Relaxed structures from a DFT study of these cases:
- interstitial Cl in PdSi (Pnma)
- Cl on Si's site in PdSi (Pnma)
- off-center Cl on Pd's site in PdSi (Pnma)

They can include metastable forms and reference structures, such as a clean host or a free molecule. Learned potentials proposed many of the starting structures, and made any amorphous part.

A periodic cell (ClPd96Si96), relaxed in r2SCAN:
193
Lattice="-11.1662 10.3421 0 11.1662 10.3421 0 0 10.3421 -12.2719" pbc="T T T"
Pd 9.939 19.822 -12.061
Si 1.868 12.967 -11.842
Si -3.782 16.395 -11.845
Si 1.812 16.389 -11.828
Si -9.458 19.822 -11.782
Si -3.762 19.822 -11.826
Si 1.798 19.822 -11.836
Si 7.283 19.822 -11.766
Si -3.782 23.25 -11.845
Si 1.812 23.255 -11.828
Si 7.368 23.288 -11.821
Si -3.798 26.699 -11.821
Si 1.868 26.677 -11.842
Pd -5.563 14.651 -11.1
Pd 0.017 14.694 -11.07
Pd 5.604 14.651 -11.1
Pd -5.558 18.093 -11.104
Pd 0.018 18.103 -11.103
Pd 5.597 18.083 -11.102
Pd 0.018 21.541 -11.103
Pd -5.558 21.552 -11.104
Pd 5.597 21.561 -11.102
Pd 0.017 24.951 -11.07
Pd 0.115 11.516 -10.99
Pd 0.115 28.129 -10.99
Pd -2.792 14.689 -10.373
Pd 2.83 14.678 -10.373
Pd -8.324 18.129 -10.393
Pd -2.768 18.096 -10.384
Pd 2.809 18.116 -10.374
Pd -8.324 21.515 -10.393
Pd -2.768 21.548 -10.384
Pd 2.809 21.529 -10.374
Pd -2.792 24.955 -10.373
Pd 2.83 24.967 -10.373
Pd 8.381 18.093 -10.337
Pd 8.381 21.551 -10.337
Si 4.595 12.925 -9.657
Si -6.572 16.378 -9.657
Si -0.985 16.392 -9.651
Si -6.548 19.822 -9.651
Si -0.985 23.253 -9.651
Si -0.91 9.48 -9.614
Si -1.003 13.042 -9.561
Si 4.603 16.378 -9.638
Si -0.976 19.822 -9.644
Si 4.596 19.822 -9.641
Si 4.603 23.267 -9.638
Si -1.003 26.603 -9.561
Si 1.011 14.646 -8.76
Si 6.551 14.64 -8.764
Si -4.615 14.663 -8.764
Si -4.596 18.104 -8.768
Si 0.979 18.1 -8.767
Si 6.552 18.098 -8.759
Si -4.596 21.541 -8.768
Si 0.979 21.545 -8.767
Si 6.552 21.546 -8.759
Si 1.011 24.998 -8.76
Si 1.003 11.231 -8.731
Si -10.163 18.072 -8.731
Pd -2.79 9.48 -8.033
Pd 2.775 9.48 -8.041
Pd -2.824 12.94 -8.018
Pd 2.779 12.912 -8.04
Pd -8.387 16.39 -8.04
Pd -2.816 16.392 -8.042
Pd 2.779 16.399 -8.035
Pd 8.342 16.363 -8.018
Pd -2.806 19.822 -8.05
Pd 2.767 19.822 -8.016
Pd 2.779 23.245 -8.035
Pd -2.816 23.253 -8.042
Pd -0.012 16.34 -7.358
Pd -0.012 23.305 -7.358
Pd -0.004 9.48 -7.31
Pd -5.608 12.932 -7.31
Pd -0.015 12.943 -7.275
Pd 5.552 12.913 -7.316
Pd -5.614 16.39 -7.316
Pd 5.558 16.371 -7.31
Pd -5.597 19.822 -7.322
Pd -0.023 19.822 -7.298
Pd 5.564 19.822 -7.311
Pd -0.015 26.702 -7.275
Si -1.811 7.754 -6.584
Si -1.811 11.206 -6.584
Si 3.769 11.191 -6.579
Si 3.773 14.646 -6.596
Si 9.356 14.644 -6.586
Si -7.393 14.657 -6.596
Si -1.81 14.658 -6.586
Si -7.398 18.111 -6.579
Si -1.775 18.09 -6.601
Si 3.771 18.11 -6.572
Si 3.771 21.535 -6.572
Si -1.775 21.555 -6.601
Si -3.778 9.48 -5.704
Si 1.821 9.48 -5.706
Si -3.783 12.904 -5.7
Si 1.82 12.926 -5.696
Si 7.36 13.005 -5.739
Si -3.806 16.298 -5.739
Si -9.346 16.376 -5.696
Si 1.827 16.356 -5.715
Si 7.383 16.399 -5.7
Si -3.779 19.822 -5.713
Si 1.771 19.822 -5.662
Si 1.827 23.288 -5.715
Pd 0.131 17.963 -5.059
Pd 0.131 21.682 -5.059
Pd 0.029 4.317 -4.978
Pd 0.013 7.768 -4.968
Pd -5.569 11.208 -4.968
Pd 0.013 11.193 -4.968
Pd 5.576 11.163 -4.957
Pd 0.029 14.643 -4.978
Pd 5.595 14.648 -4.976
Pd -5.571 14.655 -4.976
Pd -5.59 18.14 -4.957
Pd 5.597 18.095 -4.968
Pd -2.842 17.909 -4.377
Pd -2.842 21.736 -4.377
Pd -2.771 7.77 -4.251
Pd -2.771 11.19 -4.251
Pd -2.78 14.597 -4.267
Pd 2.827 14.643 -4.25
Pd -8.339 14.66 -4.25
Pd 8.386 14.705 -4.267
Pd 2.794 7.759 -4.246
Pd 2.794 11.202 -4.246
Pd 2.83 18.112 -4.237
Pd 2.83 21.532 -4.237
Si -0.979 6.043 -3.528
Si -6.544 9.48 -3.51
Si -0.978 9.48 -3.515
Si 4.562 9.48 -3.504
Si -6.566 12.924 -3.513
Si -0.979 12.918 -3.528
Si 4.604 12.909 -3.516
Si 10.192 12.941 -3.535
Si -6.562 16.394 -3.516
Si -0.974 16.362 -3.535
Si 4.601 16.379 -3.513
Cl -1.411 19.822 -3.546
Si 0.994 4.372 -2.679
Si -4.626 14.628 -2.652
Si 0.994 14.589 -2.679
Si 6.541 14.675 -2.652
Si 0.942 17.887 -2.694
Si 0.942 21.758 -2.694
Si -4.596 7.76 -2.632
Si 0.974 7.755 -2.63
Si -4.596 11.2 -2.632
Si 0.974 11.206 -2.63
Si 6.56 11.223 -2.623
Si -4.606 18.08 -2.623
Pd 8.312 13.007 -1.979
Pd -2.855 16.296 -1.979
Pd 2.771 6.044 -1.904
Pd -2.81 6.064 -1.913
Pd -2.797 9.48 -1.904
Pd 2.734 9.48 -1.908
Pd -8.395 12.916 -1.898
Pd -2.81 12.897 -1.913
Pd 2.771 12.917 -1.904
Pd 2.771 16.386 -1.898
Pd -8.271 9.48 -1.824
Pd 8.077 9.48 -1.719
Si 0.393 19.822 -1.538
Pd -0.016 2.77 -1.159
Pd -0.018 6.029 -1.174
Pd -5.558 9.48 -1.164
Pd -0.03 9.48 -1.177
Pd 5.451 9.48 -1.165
Pd -5.607 12.93 -1.178
Pd -0.018 12.931 -1.174
Pd 5.545 12.949 -1.178
Pd -0.016 16.19 -1.159
Pd -5.621 16.354 -1.178
Pd 5.559 16.373 -1.178
Si 3.766 4.313 -0.444
Si -1.837 4.371 -0.433
Si -7.368 7.743 -0.44
Si -1.807 7.763 -0.445
Si 3.756 7.758 -0.441
Si -7.368 11.217 -0.44
Si -1.807 11.198 -0.445
Si 3.756 11.203 -0.441
Si 9.355 11.625 -0.374
Si -1.837 14.59 -0.433
Si 3.766 14.648 -0.444
Si -1.811 17.677 -0.374

A periodic cell (ClPd96Si95), relaxed in r2SCAN:
192
Lattice="-11.1662 10.3421 0 11.1662 10.3421 0 0 10.3421 -12.2719" pbc="T T T"
Si 1.807 12.916 -11.829
Si -3.773 16.371 -11.828
Si 1.8 16.375 -11.826
Si -9.35 19.811 -11.834
Si -3.773 19.826 -11.828
Si 1.8 19.823 -11.826
Si 7.341 19.838 -11.814
Si -3.777 23.276 -11.828
Si 1.807 23.282 -11.829
Si 7.389 23.263 -11.828
Si -3.825 26.702 -11.814
Si 1.816 26.728 -11.834
Pd 0.024 11.189 -11.095
Pd 0.018 14.633 -11.104
Pd -5.568 14.652 -11.103
Pd -5.566 18.099 -11.096
Pd 0.012 18.099 -11.1
Pd 5.599 18.099 -11.113
Pd -5.568 21.546 -11.103
Pd 0.018 21.564 -11.104
Pd 0.024 25.009 -11.095
Pd 0.008 28.441 -11.09
Pd 5.594 14.605 -11.049
Pd 5.594 21.592 -11.049
Pd -2.772 14.641 -10.387
Pd 2.803 14.652 -10.378
Pd -8.356 18.099 -10.373
Pd -2.782 18.099 -10.385
Pd 2.809 18.099 -10.385
Pd 8.383 18.099 -10.367
Pd -8.361 21.536 -10.374
Pd 2.803 21.545 -10.378
Pd 8.39 21.54 -10.357
Pd -2.772 21.556 -10.387
Pd -2.777 25 -10.357
Pd 2.806 25.003 -10.374
Si -6.571 16.373 -9.655
Si -0.975 16.365 -9.662
Si -6.571 19.824 -9.655
Si -0.975 19.833 -9.662
Si -0.991 9.474 -9.64
Si -0.982 12.918 -9.641
Si 4.589 12.903 -9.626
Si 4.602 16.371 -9.645
Si 4.602 19.826 -9.645
Si -0.982 23.279 -9.641
Si 4.589 23.295 -9.626
Si -0.991 26.724 -9.64
Si 0.979 11.2 -8.756
Si -4.601 14.636 -8.776
Si 0.984 14.646 -8.765
Si -10.188 18.099 -8.759
Si -4.6 18.099 -8.751
Si 0.986 18.099 -8.769
Si 6.559 18.099 -8.767
Si -4.601 21.561 -8.776
Si 0.984 21.551 -8.765
Si 0.979 24.997 -8.756
Si 6.563 14.646 -8.741
Si 6.563 21.551 -8.741
Pd -2.804 16.36 -8.066
Pd -2.804 19.837 -8.066
Pd -2.812 9.483 -8.021
Pd 2.769 9.474 -8.026
Pd -2.807 12.928 -8.026
Pd 2.764 12.923 -8.028
Pd -8.398 16.381 -8.026
Pd 2.777 16.383 -8.034
Pd 8.354 16.372 -8.021
Pd 2.777 19.814 -8.034
Pd -2.807 23.269 -8.026
Pd 2.764 23.274 -8.028
Pd -0.019 9.48 -7.306
Pd -5.603 12.931 -7.304
Pd -0.023 12.928 -7.309
Pd 5.563 12.924 -7.304
Pd -5.608 16.352 -7.336
Pd -0.01 16.372 -7.318
Pd 5.566 16.378 -7.306
Pd -5.608 19.845 -7.336
Pd -0.01 19.826 -7.318
Pd 5.566 19.819 -7.306
Pd -0.023 23.269 -7.309
Pd -0.019 26.718 -7.306
Si -1.75 18.099 -6.674
Si -1.814 7.757 -6.575
Si -1.812 11.207 -6.574
Si 3.762 11.2 -6.574
Si 9.354 14.648 -6.574
Si -7.404 14.655 -6.574
Si -1.819 14.658 -6.577
Si 3.777 14.652 -6.584
Si -7.396 18.099 -6.583
Si 3.781 18.099 -6.577
Si -1.819 21.54 -6.577
Si 3.777 21.545 -6.584
Si -3.772 9.483 -5.69
Si 1.803 9.484 -5.686
Si -3.779 12.944 -5.684
Si 1.805 12.93 -5.699
Si 7.387 12.911 -5.684
Si -9.363 16.371 -5.686
Si -3.785 16.373 -5.749
Si 1.82 16.37 -5.694
Si 7.394 16.372 -5.69
Si -3.785 19.825 -5.749
Si 1.82 19.827 -5.694
Si 1.805 23.268 -5.699
Pd 0.011 4.301 -4.961
Pd 0.014 7.757 -4.966
Pd -5.565 11.207 -4.964
Pd 0.011 11.213 -4.961
Pd 5.597 11.191 -4.976
Pd 0.022 14.645 -4.975
Pd 5.602 14.648 -4.964
Pd -5.57 14.664 -4.976
Pd -5.669 18.099 -4.993
Pd 0.08 18.099 -4.962
Pd 5.608 18.099 -4.962
Pd 0.022 21.553 -4.975
Pd -2.662 18.099 -4.509
Pd -2.778 7.757 -4.237
Pd 2.791 7.757 -4.232
Pd -2.778 11.211 -4.241
Pd 2.803 11.213 -4.236
Pd -8.363 14.643 -4.236
Pd 2.816 14.639 -4.246
Pd 8.389 14.644 -4.241
Pd -2.781 14.68 -4.243
Pd 2.842 18.099 -4.238
Pd -2.781 21.517 -4.243
Pd 2.816 21.559 -4.246
Si -0.989 6.031 -3.511
Si -6.556 9.485 -3.514
Si -0.989 9.482 -3.511
Si 4.552 9.515 -3.509
Si -6.553 12.938 -3.507
Si -0.989 12.941 -3.513
Si 4.613 12.917 -3.507
Si 10.178 12.914 -3.513
Si -6.614 16.34 -3.509
Si -0.976 16.362 -3.514
Si 4.61 16.37 -3.514
Si -0.976 19.835 -3.514
Si 0.974 4.304 -2.626
Si -4.599 7.757 -2.622
Si 0.958 7.757 -2.623
Si -4.601 11.213 -2.627
Si 0.974 11.21 -2.626
Si 6.539 11.188 -2.623
Si 6.565 14.643 -2.627
Si -4.627 14.667 -2.623
Si 0.975 14.676 -2.635
Cl -4.289 18.099 -2.593
Si 1.017 18.099 -2.642
Si 0.975 21.522 -2.635
Pd -2.814 6.029 -1.896
Pd 2.731 6.034 -1.892
Pd -8.373 9.49 -1.9
Pd -2.814 9.484 -1.896
Pd 2.731 9.479 -1.892
Pd -8.396 12.918 -1.897
Pd -2.812 12.928 -1.898
Pd 2.77 12.938 -1.897
Pd 8.355 12.928 -1.898
Pd 2.794 16.365 -1.9
Pd 8.414 9.658 -1.773
Pd -2.753 16.198 -1.773
Pd -0.015 2.573 -1.177
Pd -0.029 6.023 -1.167
Pd -5.595 9.484 -1.175
Pd -0.029 9.49 -1.167
Pd -5.609 12.919 -1.168
Pd -0.015 12.941 -1.177
Pd 5.557 12.936 -1.168
Pd 0.007 16.42 -1.181
Pd 5.572 16.372 -1.175
Pd 0.007 19.777 -1.181
Pd 5.432 9.606 -1.107
Pd -5.734 16.249 -1.107
Si 3.784 7.757 -0.453
Si -1.812 4.303 -0.446
Si 3.763 4.288 -0.433
Si -7.389 7.757 -0.442
Si -1.81 7.757 -0.447
Si -7.393 11.205 -0.438
Si -1.812 11.21 -0.446
Si 3.763 11.225 -0.433
Si 9.378 11.266 -0.396
Si -1.788 14.589 -0.396
Si 3.773 14.65 -0.438
Si -1.817 18.099 -0.44

A periodic cell (ClPd95Si96), relaxed in r2SCAN:
192
Lattice="-11.1662 10.3421 0 11.1662 10.3421 0 0 10.3421 -12.2719" pbc="T T T"
Si 1.81 12.928 -11.83
Si -3.779 16.374 -11.828
Si 1.798 16.367 -11.808
Si -9.346 19.823 -11.832
Si -3.779 19.823 -11.828
Si 1.798 19.83 -11.808
Si 7.417 19.85 -11.796
Si -3.774 23.258 -11.829
Si 1.81 23.27 -11.83
Si 7.392 23.281 -11.829
Si -3.749 26.69 -11.796
Si 1.821 26.716 -11.832
Pd 0.029 11.201 -11.099
Pd -5.567 14.647 -11.11
Pd 5.604 14.64 -11.084
Pd 0.017 14.654 -11.099
Pd -5.566 18.099 -11.094
Pd 0.013 18.099 -11.099
Pd 5.598 18.099 -11.09
Pd 0.017 21.544 -11.099
Pd -5.567 21.55 -11.11
Pd 5.604 21.557 -11.084
Pd 0.029 24.996 -11.099
Pd 0.024 28.441 -11.096
Pd 2.807 14.637 -10.357
Pd -2.772 14.655 -10.377
Pd -8.354 18.099 -10.385
Pd -2.774 18.099 -10.38
Pd 2.808 18.099 -10.377
Pd 8.393 18.099 -10.386
Pd -2.772 21.543 -10.377
Pd -8.357 21.551 -10.382
Pd 2.807 21.561 -10.357
Pd 8.402 21.572 -10.361
Pd -2.764 24.967 -10.361
Pd 2.809 24.989 -10.382
Si -0.984 9.481 -9.65
Si -0.984 26.717 -9.65
Si -0.976 12.932 -9.642
Si 4.604 12.919 -9.64
Si -6.56 16.37 -9.65
Si -0.971 16.375 -9.648
Si 4.602 16.372 -9.647
Si -6.56 19.827 -9.65
Si -0.971 19.822 -9.648
Si 4.602 19.825 -9.647
Si -0.976 23.266 -9.642
Si 4.604 23.279 -9.64
Si 0.976 11.205 -8.764
Si 0.982 14.648 -8.757
Si 6.563 14.641 -8.755
Si -4.605 14.664 -8.767
Si -10.178 18.099 -8.765
Si -4.591 18.099 -8.758
Si 0.99 18.099 -8.76
Si 6.567 18.099 -8.764
Si -4.605 21.534 -8.767
Si 0.982 21.549 -8.757
Si 6.563 21.557 -8.755
Si 0.976 24.993 -8.764
Pd 2.764 9.48 -8.062
Pd -8.402 16.375 -8.062
Pd -2.798 16.378 -8.052
Pd -2.798 19.819 -8.052
Pd -2.818 9.489 -8.041
Pd -2.808 12.938 -8.027
Pd 2.776 12.911 -8.022
Pd 2.781 16.368 -8.032
Pd 8.348 16.367 -8.041
Pd 2.781 19.829 -8.032
Pd -2.808 23.259 -8.027
Pd 2.776 23.286 -8.022
Pd -0.032 9.472 -7.324
Pd -5.6 12.937 -7.311
Pd -0.021 12.928 -7.309
Pd 5.566 12.918 -7.311
Pd -5.592 16.409 -7.317
Pd -0.006 16.374 -7.311
Pd 5.563 16.377 -7.314
Pd -5.592 19.788 -7.317
Pd -0.006 19.823 -7.311
Pd 5.563 19.82 -7.314
Pd -0.021 23.269 -7.309
Pd -0.032 26.726 -7.324
Si -1.846 7.757 -6.592
Si -1.816 11.204 -6.583
Si 3.791 11.164 -6.591
Si 3.774 14.642 -6.583
Si -7.375 14.691 -6.591
Si -1.811 14.662 -6.576
Si 9.35 14.651 -6.583
Si -7.364 18.099 -6.593
Si -1.803 18.099 -6.575
Si 3.773 18.099 -6.583
Si -1.811 21.536 -6.576
Si 3.774 21.556 -6.583
Si -3.779 9.486 -5.699
Si 1.798 9.472 -5.735
Si -3.782 12.925 -5.701
Si 1.804 12.928 -5.701
Si 7.384 12.93 -5.701
Si -3.711 16.337 -5.724
Si -9.369 16.383 -5.735
Si 1.824 16.369 -5.695
Si 7.388 16.369 -5.699
Si 1.824 19.829 -5.695
Si -3.711 19.861 -5.724
Si 1.804 23.269 -5.701
Pd 0.007 4.331 -4.976
Pd -0.071 7.757 -4.972
Pd -5.569 11.193 -4.972
Pd 0.007 11.182 -4.976
Pd 5.62 11.174 -4.987
Pd 0.032 14.649 -4.972
Pd -5.546 14.682 -4.987
Pd 5.598 14.663 -4.972
Pd 0.066 18.099 -4.972
Pd 5.598 18.099 -4.969
Pd 0.032 21.549 -4.972
Pd 2.645 7.757 -4.319
Pd 2.773 11.194 -4.253
Pd -8.393 14.661 -4.253
Pd -2.669 18.099 -4.267
Pd -2.798 7.757 -4.238
Pd -2.785 11.215 -4.24
Pd -2.745 14.602 -4.238
Pd 2.819 14.636 -4.24
Pd 8.382 14.64 -4.24
Pd 2.819 18.099 -4.237
Pd -2.745 21.595 -4.238
Pd 2.819 21.562 -4.24
Cl -5.69 18.099 -4.082
Si -1.007 6.033 -3.508
Si -6.565 9.475 -3.512
Si -1.007 9.48 -3.508
Si -6.557 12.923 -3.524
Si -0.964 12.914 -3.514
Si 4.609 12.932 -3.524
Si 10.202 12.941 -3.514
Si -0.945 16.368 -3.517
Si 4.601 16.38 -3.512
Si -0.945 19.829 -3.517
Si 4.538 9.753 -3.365
Si -6.628 16.102 -3.365
Si 0.947 4.318 -2.632
Si -4.608 7.757 -2.624
Si 0.945 7.757 -2.618
Si -4.608 11.207 -2.628
Si 0.947 11.195 -2.632
Si 6.577 11.213 -2.637
Si -4.589 14.642 -2.637
Si 6.558 14.648 -2.628
Si 0.989 14.65 -2.629
Si 1.001 18.099 -2.625
Si 0.989 21.547 -2.629
Si -4.292 18.099 -2.257
Pd -2.824 6.025 -1.895
Pd 2.744 6.03 -1.864
Pd -8.382 9.49 -1.896
Pd -2.824 9.488 -1.895
Pd 2.744 9.483 -1.864
Pd 8.391 9.57 -1.896
Pd -8.388 12.948 -1.9
Pd -2.804 12.92 -1.891
Pd 2.778 12.907 -1.9
Pd 8.362 12.935 -1.891
Pd -2.775 16.286 -1.896
Pd 2.784 16.365 -1.896
Pd -0.012 2.587 -1.173
Pd -0.034 6.036 -1.165
Pd -5.603 9.481 -1.173
Pd -0.034 9.477 -1.165
Pd -5.6 12.935 -1.178
Pd -0.012 12.926 -1.173
Pd 5.566 12.92 -1.178
Pd -0.003 16.383 -1.174
Pd 5.563 16.374 -1.173
Pd -0.003 19.814 -1.174
Pd 5.58 9.504 -1.121
Pd -5.586 16.351 -1.121
Si -1.789 18.099 -0.453
Si -1.813 4.311 -0.438
Si 3.759 4.297 -0.405
Si -7.391 7.757 -0.445
Si -1.821 7.757 -0.444
Si 3.769 7.757 -0.438
Si -7.391 11.218 -0.449
Si -1.813 11.202 -0.438
Si 3.759 11.217 -0.405
Si 9.376 11.244 -0.411
Si -1.79 14.611 -0.411
Si 3.775 14.637 -0.449
